Relaxed structures: amorphous Zn50Ge24W20In6 oxide

A learned potential made each cell by melting and quenching, and DFT then relaxed it at 0 K.

A cell of the glass, with its volume free (Ge9In2O64W8Zn19), relaxed in r2SCAN+rVV10:
102
Lattice="11.2123 0 0 0 11.2123 0 0 0 11.2123" pbc="T T T"
O 4.833 2.805 0.336
O 8.605 6.205 0.258
O 7.099 0.916 0.449
O 0.933 9.846 0.387
O 2.548 0.899 0.497
O 5.772 6.322 0.489
O 9.127 9.548 0.576
O 10.45 0.9 0.68
O 3.478 8.333 0.923
Zn 5.234 9.123 1.046
Zn 3.851 6.471 1.091
Ge 3.429 2.194 1.207
O 2.248 3.505 1.152
O 1.812 6.014 1.165
Zn 8.737 0.182 1.293
Ge 7.256 6.095 1.387
Zn 0.993 0.305 1.623
O 10.758 7.661 1.739
O 7.427 4.554 2.124
O 10.702 4.799 2.308
W 0.496 6.258 2.334
Zn 9.047 8.684 2.301
O 4.228 5.097 2.429
O 7.44 7.519 2.421
O 2.683 10.528 2.56
O 5.388 10.075 2.66
O 3.975 1.636 2.809
O 8.292 10.518 2.966
O 0.681 1.574 3.128
Zn 10.91 3.13 3.187
W 3.92 11.109 3.65
Ge 6.78 10.446 3.816
O 8.469 2.074 3.91
O 1.232 6.504 3.934
In 7.624 4.014 4.033
W 4.106 4.454 4.08
O 2.543 3.607 4.293
Zn 7.59 7.43 4.343
O 9.638 7.961 4.261
O 5.587 3.523 4.473
O 5.687 0.369 4.563
O 3.818 9.375 4.714
Zn 1.7 1.886 4.778
O 9.898 3.899 4.818
O 6.984 9.124 4.955
O 2.908 0.354 5.139
O 7.113 5.755 5.07
O 3.973 5.894 5.103
O 1.014 9.127 5.151
W 9.291 1.921 5.553
W 10.776 8.246 5.652
O 11.032 1.463 5.82
Zn 2.215 6.414 5.751
O 8.47 0.392 5.973
W 2.942 9.655 6.334
Zn 10.183 5.047 6.365
O 0.194 6.685 6.379
Zn 6.14 9.236 6.651
O 2.204 2.416 6.819
O 5.73 7.327 6.802
O 9.976 9.256 6.84
O 8.745 2.961 6.897
O 8.784 6.358 6.879
W 6.965 6.07 7.018
O 2.676 7.969 6.977
O 4.446 10.072 7.26
O 1.735 10.576 7.27
Zn 0.897 1.04 7.392
O 6.376 4.435 7.37
O 2.521 5.382 7.492
Zn 8.716 10.629 7.564
Ge 1.973 3.772 7.845
O 0.141 4.011 7.813
O 7.083 9.828 8.203
Zn 7.683 3.345 8.456
Zn 2.287 6.873 8.683
O 7.179 1.447 8.943
O 7.088 6.574 8.926
O 9.158 4.878 9.079
Zn 5.116 10.1 9.194
O 0.815 0.965 9.308
O 9.483 10.902 9.34
Ge 10.603 3.956 9.428
O 2.313 3.297 9.516
O 9.528 7.902 9.566
O 9.778 2.464 9.722
Ge 8.617 6.426 9.748
Zn 2.655 0.544 9.836
O 4.717 0.836 9.769
O 3.204 9.875 9.754
In 8.014 9.414 10.048
Ge 10.49 0.871 10.143
O 6.608 3.602 10.095
O 1.407 7.717 10.086
W 6.172 1.755 10.384
O 3.444 5.538 10.459
O 0.361 4.832 10.578
Zn 5.233 4.751 10.673
O 6.089 9.35 10.669
Ge 2.09 4.474 10.906
Zn 10.757 8.579 11.002
Ge 2.321 8.971 10.956

A cell of the glass, with its volume free (Ge9In2O61W7Zn19), relaxed in r2SCAN+rVV10:
98
Lattice="10.8836 0 0 0 10.8836 0 0 0 10.8836" pbc="T T T"
Ge 6.594 2.467 0.165
W 1.063 1.343 0.262
Zn 9.356 3.889 0.437
O 0.432 3 0.457
O 7.665 5.098 0.498
O 3.906 9.434 0.48
Zn 10.801 7.082 0.79
W 8.264 9.297 0.839
O 8.13 2.28 0.946
Zn 3.532 6.118 1.065
O 5.486 6.542 1.093
O 1.049 8.757 1.088
O 5.497 3.345 1.239
O 3.058 4.25 1.18
O 9.065 7.809 1.54
O 6.705 9.808 1.483
Zn 4.823 10.719 1.481
O 9.303 10.492 1.832
O 1.048 0.686 1.926
Zn 1.023 4.233 1.867
O 1.242 6.136 2.055
W 4.014 3.161 2.345
O 9.988 4.483 2.292
Zn 8.277 1.274 2.542
O 4.041 1.386 2.465
O 3.423 7.31 2.616
Zn 5.377 7.776 2.722
In 0.213 9.857 2.815
O 2.116 3.164 3.227
W 1.757 7.237 3.446
O 5.037 9.837 3.395
O 10.81 7.73 3.582
O 7.144 8.222 3.672
O 4.707 3.912 3.791
O 1.971 9.122 3.801
O 8.965 2.501 3.919
Ge 9.544 4.144 3.927
Zn 8.885 7.368 3.882
O 7.601 0.314 4.076
Ge 6.618 9.792 4.288
Zn 3.471 10.008 4.425
O 8.576 5.467 4.592
O 4.802 7.263 4.699
O 10.142 10.097 4.689
Ge 1.361 2.901 4.802
O 2.057 6.243 4.884
O 0.144 4.184 4.966
Zn 9.36 0.982 5.082
O 0.754 1.333 5.173
Zn 4.605 3.173 5.565
O 9.128 7.855 5.92
O 2.644 3.239 6.007
O 6.099 9.715 5.99
O 5.453 1.621 6.072
Ge 10.413 9.026 6.088
W 4.963 6.748 6.345
O 3.384 10.445 6.269
O 4.824 4.949 6.485
O 1.025 8.176 6.53
Zn 1.047 6.168 6.629
Ge 5.055 0.077 6.707
O 9.495 2.118 6.724
In 8.39 5.956 6.668
O 6.615 7.072 6.832
Zn 0.378 1.13 7.13
O 7.427 4.015 7.13
O 10.407 10.276 7.364
O 3.77 7.58 7.456
Zn 2.471 9.162 7.454
O 10.279 5.723 7.586
Ge 2.425 3.397 7.818
W 8.312 2.623 8.013
O 2.178 5.137 7.958
O 7.536 1.033 8.177
Zn 5.598 4.113 8.217
O 1.296 2.221 8.363
O 5.022 10.681 8.445
O 4.009 2.969 8.463
O 8.044 6.085 8.963
Zn 3.355 6.285 8.962
Ge 9.809 6.245 9.224
Zn 10.681 9.605 9.165
O 9.353 3.098 9.336
O 5.287 5.766 9.326
O 1.877 9.448 9.256
Zn 4.192 1.256 9.439
Zn 6.736 10.662 9.403
O 6.728 3.185 9.479
O 10.262 7.858 9.721
O 10.855 0.396 10.147
O 8.446 10.064 10.093
W 6.648 6.253 10.535
O 2.649 7.04 10.516
O 10.427 5.43 10.625
O 7.168 7.959 10.573
O 2.793 1.356 10.709
O 5.725 0.94 10.802
Ge 2.421 8.796 10.811

A cell of the glass, with its volume free (Ge9In2O64W8Zn19), relaxed in r2SCAN+rVV10:
102
Lattice="11.0202 0 0 0 11.0202 0 0 0 11.0202" pbc="T T T"
Ge 6.991 6.052 0.031
Zn 5.56 1.514 0.208
Zn 0.958 7.93 0.211
O 1.102 2.601 0.515
W 4.013 7.727 0.646
Zn 6.676 9.195 0.703
O 9.747 1.209 0.788
O 4.647 9.359 0.751
Zn 2.773 3.435 1.057
O 10.31 8.795 1.167
O 7.026 0.053 1.262
O 4.305 5.851 1.315
Zn 10.793 5.313 1.674
O 2.387 8.008 1.66
O 6.944 5.894 1.798
O 4.644 1.11 1.858
O 1.769 4.879 1.968
O 7.795 8.509 2.241
Zn 9.331 2.136 2.352
O 9.658 4.051 2.585
O 5.667 3.677 2.683
W 5.415 5.411 2.776
O 2.449 2.247 2.939
O 10.067 6.735 2.865
W 9.711 8.49 2.871
O 3.109 10.159 2.935
Ge 7.434 10.925 2.949
O 4.59 7.722 2.98
W 3.632 0.886 3.27
O 9.114 10.496 3.343
Ge 2.989 8.439 3.417
O 7.766 1.609 3.478
Ge 2.116 5.309 3.599
In 6.531 8.168 3.945
O 0.062 9.023 3.906
O 1.951 7.011 3.996
O 6.221 10.2 3.981
O 3.781 4.927 4.075
Zn 6.257 2.515 4.161
O 6.229 6.109 4.229
O 10.415 2.185 4.252
Ge 10.162 3.986 4.274
O 0.802 4.572 4.54
O 4.714 1.465 4.565
Zn 1.302 2.194 4.608
O 8.519 8.155 4.681
O 2.275 0.588 4.936
Zn 9.277 0.693 5.001
O 2.845 8.899 5.206
Zn 1.026 8.103 5.41
O 9.069 4.565 5.48
O 6.357 3.73 5.627
Zn 4.683 4.662 5.905
Ge 2.64 10.432 6.159
Ge 9.117 8.602 6.271
O 1.278 2.946 6.409
O 9.286 10.34 6.424
O 8.479 1.953 6.457
Ge 7.903 3.602 6.451
O 4.834 6.539 6.461
O 10.602 7.714 6.503
O 4.281 10.626 6.749
O 1.349 10.022 7.198
O 3.618 4.035 7.464
O 8.056 7.877 7.504
O 2.332 7.188 7.566
Zn 8.598 0.598 7.833
O 6.757 10.852 7.78
O 5.634 2.35 7.928
W 2.134 2.95 7.93
O 3.189 1.49 8.004
O 7.802 4.387 8.007
W 4.083 7.088 7.972
W 5.125 0.634 8.075
Zn 0.519 7.284 8.163
O 10.49 5.652 8.324
Zn 8.614 6.15 8.252
O 4.984 8.576 8.364
Zn 6.863 9.011 8.566
Zn 0.41 10.28 8.813
O 0.782 2.002 8.859
O 4.63 5.865 9.149
O 1.708 4.333 9.218
O 9.816 0.443 9.288
In 5 3.848 9.302
O 0.062 8.508 9.57
O 4.817 0.222 9.74
Zn 8.134 3.336 9.75
Ge 0.064 4.808 9.731
O 7.153 1.776 10.131
O 10.012 3.48 10.192
O 3.016 7.66 10.212
O 7.826 9.461 10.165
O 8.452 6.569 10.261
Zn 9.349 8.334 10.442
O 6.65 4.463 10.471
W 0.133 1.479 10.58
Zn 8.276 0.319 10.69
O 1.09 11.014 10.651
O 4.114 2.914 10.865
O 0.243 6.017 11.01
O 5.858 7.404 10.956

A cell of the glass, with its volume free (Ge9In2O60W7Zn18), relaxed in r2SCAN+rVV10:
96
Lattice="10.8967 0 0 0 10.8967 0 0 0 10.8967" pbc="T T T"
Zn 4.294 0.869 0.054
O 0.368 5.111 0.125
O 2.264 1.104 0.159
W 9.213 4.763 0.299
O 10.73 8.007 0.402
W 3.926 8.717 0.396
Zn 3.007 2.892 0.533
O 2.786 7.074 0.549
O 7.575 3.956 0.575
O 8.094 9.304 0.775
O 5.008 2.665 0.974
Ge 5.89 4.192 0.998
Ge 8.954 1.515 1.081
O 9.911 2.981 1.109
O 10.29 0.375 1.163
Zn 1.015 6.8 1.344
O 2.577 9.456 1.334
O 4.898 5.588 1.43
Zn 9.92 9.427 1.468
O 5.173 8.459 1.67
Zn 1.132 1.108 1.751
In 6.652 10.112 1.909
O 4.846 0.222 2.037
O 9.542 5.356 1.994
O 7.67 1.096 2.199
O 2.024 2.886 2.175
Zn 0.487 4.044 2.162
Zn 5.858 1.851 2.683
O 6.367 3.922 2.813
O 1.019 5.934 3.061
Zn 3.193 10.204 3.077
O 1.291 0.092 3.408
O 9.783 9.43 3.512
O 6.919 8.962 3.638
O 0.057 2.778 3.72
Zn 5.178 8.041 3.679
Zn 10.18 5.832 3.948
Zn 2.602 3 3.964
O 3.579 4.807 3.993
O 4.539 2.446 4.102
Zn 2.54 6.513 4.111
O 3.33 8.269 4.051
W 5.382 4.643 4.199
O 5.847 6.341 4.238
Ge 8.444 8.525 4.365
O 8.316 3.048 4.493
Ge 0.098 10.4 4.541
O 8.82 6.886 4.612
O 6.493 0.742 4.925
O 3.714 10.77 4.894
W 9.873 2.786 5.133
O 9.905 0.789 5.247
Ge 4.855 1.128 5.267
O 10.466 4.58 5.516
O 5.999 4.081 5.745
O 0.815 9.37 5.715
O 2.104 2.882 5.846
Zn 2.726 9.317 5.754
Zn 7.943 0.195 5.974
O 8.414 9.211 5.99
O 2.91 6.243 6.097
O 4.341 1.742 6.831
O 9.599 2.791 7.111
Zn 7.004 4.987 7.181
Zn 8.795 7.801 7.183
O 3.756 8.556 7.23
O 5.6 6.405 7.329
O 8.577 5.976 7.424
W 2.817 2.654 7.457
W 3.872 6.805 7.46
In 10.238 4.818 7.638
O 8.03 0.743 7.789
O 4.023 4.173 7.795
O 1.934 1.268 8.065
O 6.919 3.302 8.29
O 1.324 3.995 8.29
W 8.917 1.916 8.773
O 0.372 6.483 8.816
Ge 5.284 3.424 8.859
O 9.439 8.572 8.865
O 2.902 6.298 8.964
O 10.39 1.076 9.174
O 1.445 9.244 9.298
O 4.149 2.188 9.363
O 9.456 3.806 9.466
Ge 0.139 8.163 9.518
Zn 1.324 0.235 9.609
Ge 1.511 5.211 9.575
O 5.439 4.737 10.09
O 4.813 7.427 10.081
O 4.506 10.017 10.209
Zn 8.259 8.071 10.337
O 8.081 1.562 10.412
O 8.52 6.221 10.458
O 2.836 4.588 10.637
Ge 4.08 5.924 10.735

A cell of the glass, with its volume free (Ge9In2O64W8Zn19), relaxed in r2SCAN+rVV10:
102
Lattice="10.9466 0 0 0 10.9466 0 0 0 10.9466" pbc="T T T"
O 3.307 8.095 0.168
O 7.262 0.724 0.268
W 5.767 5.063 0.33
W 9.114 1.253 0.392
O 2.926 1.841 0.61
O 9.09 8.105 0.742
O 0.008 1.079 0.787
O 8.973 2.863 1.066
Ge 0.69 4.713 1.076
O 2.137 5.697 1.123
O 6.354 8.99 1.205
Zn 0.061 10.137 1.237
O 4.797 3.937 1.274
Ge 7.397 7.584 1.332
O 2.322 10.354 1.256
O 10.06 5.411 1.377
Ge 2.452 8.618 1.62
O 0.71 8.369 1.75
O 9.103 10.775 1.702
O 5.993 6.325 1.755
O 4.918 0.183 2.018
W 3.313 0.873 2.122
O 1.296 3.49 2.217
In 7.018 10.743 2.238
Zn 10.157 7.129 2.284
Zn 3.257 4.079 2.483
O 8.201 7.288 2.915
O 3.424 8.201 3.01
Zn 4.765 6.827 3.194
O 3.614 2.276 3.315
O 7.387 1.458 3.451
O 2.486 0.119 3.649
Zn 0.296 2.981 3.7
O 4.037 5.185 3.89
O 6.837 9.473 3.904
O 9.397 3.499 4.143
O 0.228 6.81 4.06
O 10.357 1.138 4.387
Ge 8.676 1.896 4.446
Zn 3.01 9.275 4.581
O 6.123 6.89 4.687
Zn 8.71 5.105 4.777
O 9.321 9.14 4.757
W 7.475 8.118 4.853
O 1.563 3.817 5.001
Zn 2.577 5.529 5.089
O 0.922 9.559 5.052
In 3.7 1.239 5.278
W 10.673 8.027 5.273
O 8.941 6.848 5.402
Zn 5.362 5 5.491
O 4.389 10.246 5.453
Ge 0.416 0.244 5.583
O 2.405 7.449 5.608
O 5.234 2.593 5.84
O 1.666 1.424 5.961
O 7.281 4.578 5.995
O 8.131 1.718 6.142
O 7.157 8.721 6.497
O 3.882 5.477 6.689
W 1.078 3.41 6.77
Ge 6.499 2.051 6.9
Zn 5.545 9.828 6.913
O 0.617 5.106 7.02
O 10.862 7.672 6.986
O 10.49 2.629 7.13
O 10.569 10.763 7.093
W 3.002 7.5 7.371
O 4.64 8.097 7.463
O 3.83 0.836 7.559
O 6.493 0.479 7.717
Zn 9.302 1.167 7.677
Ge 7.553 4.761 7.756
O 2.343 3.196 8.01
O 6.636 6.256 8.002
O 2.128 8.939 7.974
O 6.851 3.197 8.199
Zn 10.513 6.148 8.236
Zn 3.837 4.567 8.43
O 9.053 4.92 8.649
O 2.523 6.273 8.636
Zn 0.82 10.24 8.605
O 8.855 7.959 8.796
Ge 7.153 7.576 9.031
W 3.559 1.272 9.231
O 1.741 0.893 9.347
O 6.251 9.05 9.272
O 4.378 2.841 9.416
O 9.22 1.365 9.534
Zn 6.565 0.101 9.594
O 4.7 5.544 9.942
O 0.164 6.88 9.941
O 4.556 0.006 10.076
O 10.716 9.736 10.14
Ge 9.962 8.177 10.167
Zn 2.122 6.684 10.43
O 0.341 3.915 10.473
Zn 9.195 4.401 10.649
O 7.106 6.761 10.642
Zn 1.144 2.2 10.706
O 7.185 4.175 10.716
Zn 4.926 9.061 10.77
